Relaxed structures from a DFT study of a vacancy of O next to interstitial H in Al2O3 (R-3c)

They can include metastable forms, forms that only their symmetry keeps from distorting, and reference structures, such as a clean host or a free molecule. Many lattices were held, and may come from another functional. Learned potentials proposed many of the starting structures, and made any amorphous part.

A supercell with the defect (76 Al, 1 H and 113 O atoms, net moment 1 μB), relaxed in HSE06:
190
Lattice="4.7596 10.9917 -4.3321 7.1393 -9.6178 -4.3321 -11.8989 -1.374 -4.3321" pbc="T T T"
H -1.476 -2.999 -11.589
Al -0.018 -0.022 -11.085
Al -2.383 1.379 -10.597
Al 2.37 1.36 -10.589
Al -0.018 -2.828 -10.538
O -0.754 -1.299 -9.779
O -3.301 -0.003 -9.753
O 1.445 -0.018 -9.752
O -0.733 1.249 -9.75
O -3.108 -5.423 -9.714
O -3.117 -2.887 -9.714
O 1.647 -2.871 -9.737
O 4.031 -1.267 -9.746
O 6.22 0.001 -9.749
O 4.027 1.254 -9.747
O -3.115 2.864 -9.749
O 1.649 2.85 -9.744
O -0.927 4.121 -9.744
O -3.113 5.388 -9.746
O -0.912 -4.179 -9.633
Al -4.767 -5.501 -8.89
Al 0.017 -5.535 -8.864
Al -2.388 -1.387 -8.909
Al 2.379 -1.379 -8.905
Al 7.157 -1.366 -8.904
Al -0.005 2.742 -8.908
Al 4.761 2.739 -8.9
Al -4.769 2.754 -8.906
Al -2.383 6.872 -8.903
Al 9.54 0.046 -8.499
Al -4.758 -8.248 -8.422
Al -2.363 -4.141 -8.364
Al 2.381 -4.126 -8.415
Al -4.756 0.003 -8.429
Al -0.001 -0.004 -8.432
Al 4.764 -0.005 -8.424
Al -2.384 4.125 -8.424
Al 2.382 4.122 -8.413
Al -4.77 8.237 -8.427
O -3.842 -9.629 -7.582
O -1.654 -8.37 -7.574
O -6.413 -8.341 -7.585
O -4.035 -6.767 -7.569
O 0.731 -6.775 -7.57
O -6.218 -5.492 -7.577
O 3.304 -5.495 -7.579
O -4.029 -4.245 -7.564
O 0.743 -4.249 -7.554
O 5.491 -4.228 -7.582
O -6.408 -2.636 -7.583
O -1.649 -2.638 -7.565
O 3.112 -2.635 -7.581
O 7.89 -2.64 -7.568
O -3.837 -1.375 -7.584
O 0.92 -1.38 -7.589
O 5.695 -1.374 -7.581
O -6.406 -0.113 -7.584
O -1.65 -0.118 -7.595
O 3.11 -0.115 -7.586
O 7.892 -0.115 -7.588
O -4.031 1.491 -7.587
O 0.729 1.485 -7.59
O 5.491 1.484 -7.583
O 10.247 1.525 -7.602
O 3.304 2.746 -7.576
O -6.22 2.755 -7.579
O -1.459 2.751 -7.591
O 8.059 2.753 -7.584
O -4.04 4.018 -7.583
O 0.728 4.01 -7.579
O 5.487 4.011 -7.573
O -6.455 5.625 -7.56
O -1.654 5.61 -7.578
O 3.109 5.612 -7.571
O -3.848 6.868 -7.581
O 0.921 6.87 -7.582
O -6.445 8.114 -7.591
O -1.653 8.13 -7.58
O -4.038 9.718 -7.579
O -1.456 -5.522 -7.535
Al -2.377 1.374 -6.754
Al -7.143 -6.864 -6.738
Al -2.385 -6.889 -6.722
Al 2.384 -6.872 -6.735
Al 0.006 -2.755 -6.735
Al -4.76 -2.748 -6.737
Al 4.766 -2.744 -6.738
Al -7.131 1.371 -6.738
Al 2.381 1.372 -6.744
Al 7.146 1.37 -6.746
Al -4.77 5.499 -6.736
Al 0.001 5.498 -6.737
Al 4.757 5.5 -6.731
Al -2.383 9.614 -6.737
Al 9.496 -2.837 -6.631
Al 2.379 -9.617 -6.265
Al 4.759 -5.489 -6.261
Al -7.139 -1.377 -6.259
Al -2.379 -1.375 -6.263
Al 2.384 -1.375 -6.261
Al 7.152 -1.377 -6.258
Al -4.759 2.749 -6.26
Al 0.004 2.755 -6.264
Al 4.761 2.753 -6.254
Al -2.378 6.868 -6.255
Al 2.374 6.881 -6.256
Al 7.135 6.876 -6.257
Al -4.759 -5.499 -6.246
Al -0.003 -5.504 -6.233
Al -9.51 2.713 -6.248
O 4.036 -9.708 -5.438
O 1.652 -8.134 -5.414
O 6.411 -8.112 -5.433
O -0.923 -6.881 -5.397
O 3.835 -6.861 -5.418
O -3.11 -5.615 -5.401
O 1.65 -5.612 -5.404
O 6.41 -5.602 -5.416
O -5.491 -4.011 -5.411
O -0.726 -4.012 -5.408
O 4.032 -4.007 -5.415
O -8.064 -2.75 -5.417
O -3.304 -2.749 -5.417
O 1.462 -2.748 -5.418
O 6.222 -2.75 -5.412
O -10.245 -1.481 -5.426
O -5.489 -1.488 -5.418
O -0.725 -1.485 -5.427
O 4.036 -1.484 -5.418
O -7.866 0.103 -5.412
O -3.11 0.117 -5.434
O 1.655 0.119 -5.43
O 6.417 0.112 -5.42
O -10.442 1.365 -5.411
O -5.68 1.37 -5.419
O -0.92 1.384 -5.44
O 3.842 1.375 -5.417
O -7.864 2.616 -5.399
O -3.107 2.642 -5.423
O 1.656 2.64 -5.418
O 6.41 2.638 -5.415
O -5.487 4.227 -5.407
O -0.726 4.239 -5.418
O 4.029 4.245 -5.409
O -3.304 5.497 -5.414
O 1.459 5.5 -5.411
O 6.206 5.511 -5.407
O -0.723 6.762 -5.41
O 4.011 6.785 -5.39
O 1.646 8.371 -5.446
O 6.404 8.367 -5.424
Al 4.762 -8.223 -4.582
Al -2.378 -4.121 -4.57
Al 2.381 -4.121 -4.571
Al -9.52 -0.009 -4.569
Al -4.755 0 -4.582
Al -0.002 0.007 -4.603
Al 4.766 0.001 -4.576
Al -2.376 4.128 -4.576
Al 2.379 4.123 -4.568
Al 4.727 8.336 -4.638
Al 2.374 -6.867 -4.088
Al -4.761 -2.748 -4.092
Al 0.005 -2.739 -4.096
Al 4.76 -2.746 -4.092
Al -7.142 1.357 -4.088
Al -2.384 1.391 -4.113
Al 2.387 1.375 -4.1
Al 0.006 5.502 -4.09
Al 4.746 5.518 -4.079
O -1.651 -2.859 -3.27
O 3.109 -2.859 -3.251
O -4.028 -1.255 -3.265
O 0.751 -1.243 -3.289
O -1.456 0.029 -3.305
O 3.308 0.002 -3.255
O -4.032 1.267 -3.259
O 0.733 1.282 -3.264
O -1.652 2.87 -3.259
O 3.103 -5.38 -3.246
O 0.918 -4.115 -3.242
O -6.217 -0.007 -3.249
O 3.113 2.851 -3.245
O 0.925 4.123 -3.247
O 3.107 5.36 -3.224
Al -2.36 -1.35 -2.459
Al 2.381 -1.368 -2.417
Al -0.007 2.764 -2.41
Al 0.024 0.049 -1.979
O -0.896 -1.309 -1.235
